Relaxed structures from a DFT study of RuAl (Pm-3m); under a constant hydrostatic pressure of 4 GPa, in tension along [111]

They can include metastable forms, forms that only their symmetry keeps from distorting, and reference structures, such as a clean host or a free molecule. Many lattices were held, and may come from another functional.

The crystal (RuAl), relaxed in r2SCAN with its tensile strain held at 1% and its other strains free, under a hydrostatic pressure of 4 GPa:
{"group": "R-3m", "cell": {"a": 4.181, "c": 5.185}, "sites": [["Al", "3b", 0, 0, 0.5], ["Ru", "3a", 0, 0, 0]]}

The crystal (RuAl), relaxed in r2SCAN with its tensile strain held at 2.5% and its other strains free, under a hydrostatic pressure of 4 GPa:
{"group": "R-3m", "cell": {"a": 4.165, "c": 5.262}, "sites": [["Al", "3b", 0, 0, 0.5], ["Ru", "3a", 0, 0, 0]]}

The crystal (RuAl), relaxed in r2SCAN with its tensile strain held at 5% and its other strains free, under a hydrostatic pressure of 4 GPa:
{"group": "R-3m", "cell": {"a": 4.139, "c": 5.39}, "sites": [["Al", "3b", 0, 0, 0.5], ["Ru", "3a", 0, 0, 0]]}

The crystal (RuAl), relaxed in r2SCAN with its tensile strain held at 7.5% and its other strains free, under a hydrostatic pressure of 4 GPa:
{"group": "R-3m", "cell": {"a": 4.114, "c": 5.518}, "sites": [["Al", "3b", 0, 0, 0.5], ["Ru", "3a", 0, 0, 0]]}

The crystal (RuAl), relaxed in r2SCAN with its tensile strain held at 10% and its other strains free, under a hydrostatic pressure of 4 GPa:
{"group": "R-3m", "cell": {"a": 4.089, "c": 5.647}, "sites": [["Al", "3b", 0, 0, 0.5], ["Ru", "3a", 0, 0, 0]]}

The crystal (RuAl), relaxed in r2SCAN with its tensile strain held at 12.5% and its other strains free, under a hydrostatic pressure of 4 GPa:
{"group": "R-3m", "cell": {"a": 4.063, "c": 5.775}, "sites": [["Al", "3b", 0, 0, 0.5], ["Ru", "3a", 0, 0, 0]]}

The crystal (RuAl), relaxed in r2SCAN with its tensile strain held at 15% and its other strains free, under a hydrostatic pressure of 4 GPa:
{"group": "R-3m", "cell": {"a": 4.036, "c": 5.903}, "sites": [["Al", "3b", 0, 0, 0.5], ["Ru", "3a", 0, 0, 0]]}

The crystal (RuAl), relaxed in r2SCAN with its tensile strain held at 20% and its other strains free, under a hydrostatic pressure of 4 GPa:
{"group": "R-3m", "cell": {"a": 3.983, "c": 6.16}, "sites": [["Al", "3b", 0, 0, 0.5], ["Ru", "3a", 0, 0, 0]]}

The crystal (RuAl), relaxed in r2SCAN with its tensile strain held at 22.5% and its other strains free, under a hydrostatic pressure of 4 GPa:
{"group": "R-3m", "cell": {"a": 3.956, "c": 6.288}, "sites": [["Al", "3b", 0, 0, 0.5], ["Ru", "3a", 0, 0, 0]]}

The crystal (RuAl), relaxed in r2SCAN with its tensile strain held at 25% and its other strains free, under a hydrostatic pressure of 4 GPa:
{"group": "R-3m", "cell": {"a": 3.933, "c": 6.417}, "sites": [["Al", "3b", 0, 0, 0.5], ["Ru", "3a", 0, 0, 0]]}

The crystal (RuAl), relaxed in r2SCAN with its tensile strain held at 27.5% and its other strains free, under a hydrostatic pressure of 4 GPa:
{"group": "R-3m", "cell": {"a": 3.909, "c": 6.545}, "sites": [["Al", "3b", 0, 0, 0.5], ["Ru", "3a", 0, 0, 0]]}

The crystal (RuAl), relaxed in r2SCAN with its tensile strain held at 30% and its other strains free, under a hydrostatic pressure of 4 GPa:
{"group": "R-3m", "cell": {"a": 3.884, "c": 6.673}, "sites": [["Al", "3b", 0, 0, 0.5], ["Ru", "3a", 0, 0, 0]]}

The crystal (RuAl), relaxed in r2SCAN with its tensile strain held at 17.5% and its other strains free, under a hydrostatic pressure of 4 GPa:
{"group": "R-3m", "cell": {"a": 4.01, "c": 6.032}, "sites": [["Al", "3b", 0, 0, 0.5], ["Ru", "3a", 0, 0, 0]]}

The crystal (RuAl), relaxed in PBEsol with its tensile strain held at 1% and its other strains free, under a hydrostatic pressure of 4 GPa:
{"group": "R-3m", "cell": {"a": 4.175, "c": 5.177}, "sites": [["Al", "3b", 0, 0, 0.5], ["Ru", "3a", 0, 0, 0]]}

The crystal (RuAl), relaxed in PBEsol with its tensile strain held at 2.5% and its other strains free, under a hydrostatic pressure of 4 GPa:
{"group": "R-3m", "cell": {"a": 4.159, "c": 5.254}, "sites": [["Al", "3b", 0, 0, 0.5], ["Ru", "3a", 0, 0, 0]]}

The crystal (RuAl), relaxed in PBEsol with its tensile strain held at 5% and its other strains free, under a hydrostatic pressure of 4 GPa:
{"group": "R-3m", "cell": {"a": 4.134, "c": 5.383}, "sites": [["Al", "3b", 0, 0, 0.5], ["Ru", "3a", 0, 0, 0]]}

The crystal (RuAl), relaxed in PBEsol with its tensile strain held at 7.5% and its other strains free, under a hydrostatic pressure of 4 GPa:
{"group": "R-3m", "cell": {"a": 4.109, "c": 5.511}, "sites": [["Al", "3b", 0, 0, 0.5], ["Ru", "3a", 0, 0, 0]]}

The crystal (RuAl), relaxed in PBEsol with its tensile strain held at 10% and its other strains free, under a hydrostatic pressure of 4 GPa:
{"group": "R-3m", "cell": {"a": 4.084, "c": 5.639}, "sites": [["Al", "3b", 0, 0, 0.5], ["Ru", "3a", 0, 0, 0]]}

The crystal (RuAl), relaxed in PBEsol with its tensile strain held at 12.5% and its other strains free, under a hydrostatic pressure of 4 GPa:
{"group": "R-3m", "cell": {"a": 4.058, "c": 5.767}, "sites": [["Al", "3b", 0, 0, 0.5], ["Ru", "3a", 0, 0, 0]]}

The crystal (RuAl), relaxed in PBEsol with its tensile strain held at 15% and its other strains free, under a hydrostatic pressure of 4 GPa:
{"group": "R-3m", "cell": {"a": 4.033, "c": 5.895}, "sites": [["Al", "3b", 0, 0, 0.5], ["Ru", "3a", 0, 0, 0]]}

The crystal (RuAl), relaxed in PBEsol with its tensile strain held at 20% and its other strains free, under a hydrostatic pressure of 4 GPa:
{"group": "R-3m", "cell": {"a": 3.979, "c": 6.151}, "sites": [["Al", "3b", 0, 0, 0.5], ["Ru", "3a", 0, 0, 0]]}

The crystal (RuAl), relaxed in PBEsol with its tensile strain held at 22.5% and its other strains free, under a hydrostatic pressure of 4 GPa:
{"group": "R-3m", "cell": {"a": 3.953, "c": 6.28}, "sites": [["Al", "3b", 0, 0, 0.5], ["Ru", "3a", 0, 0, 0]]}

The crystal (RuAl), relaxed in PBEsol with its tensile strain held at 25% and its other strains free, under a hydrostatic pressure of 4 GPa:
{"group": "R-3m", "cell": {"a": 3.93, "c": 6.408}, "sites": [["Al", "3b", 0, 0, 0.5], ["Ru", "3a", 0, 0, 0]]}

The crystal (RuAl), relaxed in PBEsol with its tensile strain held at 27.5% and its other strains free, under a hydrostatic pressure of 4 GPa:
{"group": "R-3m", "cell": {"a": 3.907, "c": 6.536}, "sites": [["Al", "3b", 0, 0, 0.5], ["Ru", "3a", 0, 0, 0]]}

The crystal (RuAl), relaxed in PBEsol with its tensile strain held at 30% and its other strains free, under a hydrostatic pressure of 4 GPa:
{"group": "R-3m", "cell": {"a": 3.881, "c": 6.664}, "sites": [["Al", "3b", 0, 0, 0.5], ["Ru", "3a", 0, 0, 0]]}

The crystal (RuAl), relaxed in PBEsol with its tensile strain held at 17.5% and its other strains free, under a hydrostatic pressure of 4 GPa:
{"group": "R-3m", "cell": {"a": 4.006, "c": 6.023}, "sites": [["Al", "3b", 0, 0, 0.5], ["Ru", "3a", 0, 0, 0]]}

The crystal (RuAl), relaxed in RPBE with its tensile strain held at 1% and its other strains free, under a hydrostatic pressure of 4 GPa:
{"group": "R-3m", "cell": {"a": 4.233, "c": 5.249}, "sites": [["Al", "3b", 0, 0, 0.5], ["Ru", "3a", 0, 0, 0]]}

The crystal (RuAl), relaxed in RPBE with its tensile strain held at 2.5% and its other strains free, under a hydrostatic pressure of 4 GPa:
{"group": "R-3m", "cell": {"a": 4.217, "c": 5.327}, "sites": [["Al", "3b", 0, 0, 0.5], ["Ru", "3a", 0, 0, 0]]}

The crystal (RuAl), relaxed in RPBE with its tensile strain held at 5% and its other strains free, under a hydrostatic pressure of 4 GPa:
{"group": "R-3m", "cell": {"a": 4.191, "c": 5.457}, "sites": [["Al", "3b", 0, 0, 0.5], ["Ru", "3a", 0, 0, 0]]}

The crystal (RuAl), relaxed in RPBE with its tensile strain held at 7.5% and its other strains free, under a hydrostatic pressure of 4 GPa:
{"group": "R-3m", "cell": {"a": 4.166, "c": 5.587}, "sites": [["Al", "3b", 0, 0, 0.5], ["Ru", "3a", 0, 0, 0]]}

The crystal (RuAl), relaxed in RPBE with its tensile strain held at 10% and its other strains free, under a hydrostatic pressure of 4 GPa:
{"group": "R-3m", "cell": {"a": 4.14, "c": 5.717}, "sites": [["Al", "3b", 0, 0, 0.5], ["Ru", "3a", 0, 0, 0]]}

The crystal (RuAl), relaxed in RPBE with its tensile strain held at 12.5% and its other strains free, under a hydrostatic pressure of 4 GPa:
{"group": "R-3m", "cell": {"a": 4.115, "c": 5.847}, "sites": [["Al", "3b", 0, 0, 0.5], ["Ru", "3a", 0, 0, 0]]}

The crystal (RuAl), relaxed in RPBE with its tensile strain held at 15% and its other strains free, under a hydrostatic pressure of 4 GPa:
{"group": "R-3m", "cell": {"a": 4.089, "c": 5.977}, "sites": [["Al", "3b", 0, 0, 0.5], ["Ru", "3a", 0, 0, 0]]}

The crystal (RuAl), relaxed in RPBE with its tensile strain held at 20% and its other strains free, under a hydrostatic pressure of 4 GPa:
{"group": "R-3m", "cell": {"a": 4.034, "c": 6.237}, "sites": [["Al", "3b", 0, 0, 0.5], ["Ru", "3a", 0, 0, 0]]}

The crystal (RuAl), relaxed in RPBE with its tensile strain held at 22.5% and its other strains free, under a hydrostatic pressure of 4 GPa:
{"group": "R-3m", "cell": {"a": 4.01, "c": 6.367}, "sites": [["Al", "3b", 0, 0, 0.5], ["Ru", "3a", 0, 0, 0]]}

The crystal (RuAl), relaxed in RPBE with its tensile strain held at 25% and its other strains free, under a hydrostatic pressure of 4 GPa:
{"group": "R-3m", "cell": {"a": 3.986, "c": 6.497}, "sites": [["Al", "3b", 0, 0, 0.5], ["Ru", "3a", 0, 0, 0]]}

The crystal (RuAl), relaxed in RPBE with its tensile strain held at 27.5% and its other strains free, under a hydrostatic pressure of 4 GPa:
{"group": "R-3m", "cell": {"a": 3.963, "c": 6.626}, "sites": [["Al", "3b", 0, 0, 0.5], ["Ru", "3a", 0, 0, 0]]}

The crystal (RuAl), relaxed in RPBE with its tensile strain held at 30% and its other strains free, under a hydrostatic pressure of 4 GPa:
{"group": "R-3m", "cell": {"a": 3.938, "c": 6.756}, "sites": [["Al", "3b", 0, 0, 0.5], ["Ru", "3a", 0, 0, 0]]}

The crystal (RuAl), relaxed in RPBE with its tensile strain held at 17.5% and its other strains free, under a hydrostatic pressure of 4 GPa:
{"group": "R-3m", "cell": {"a": 4.062, "c": 6.107}, "sites": [["Al", "3b", 0, 0, 0.5], ["Ru", "3a", 0, 0, 0]]}
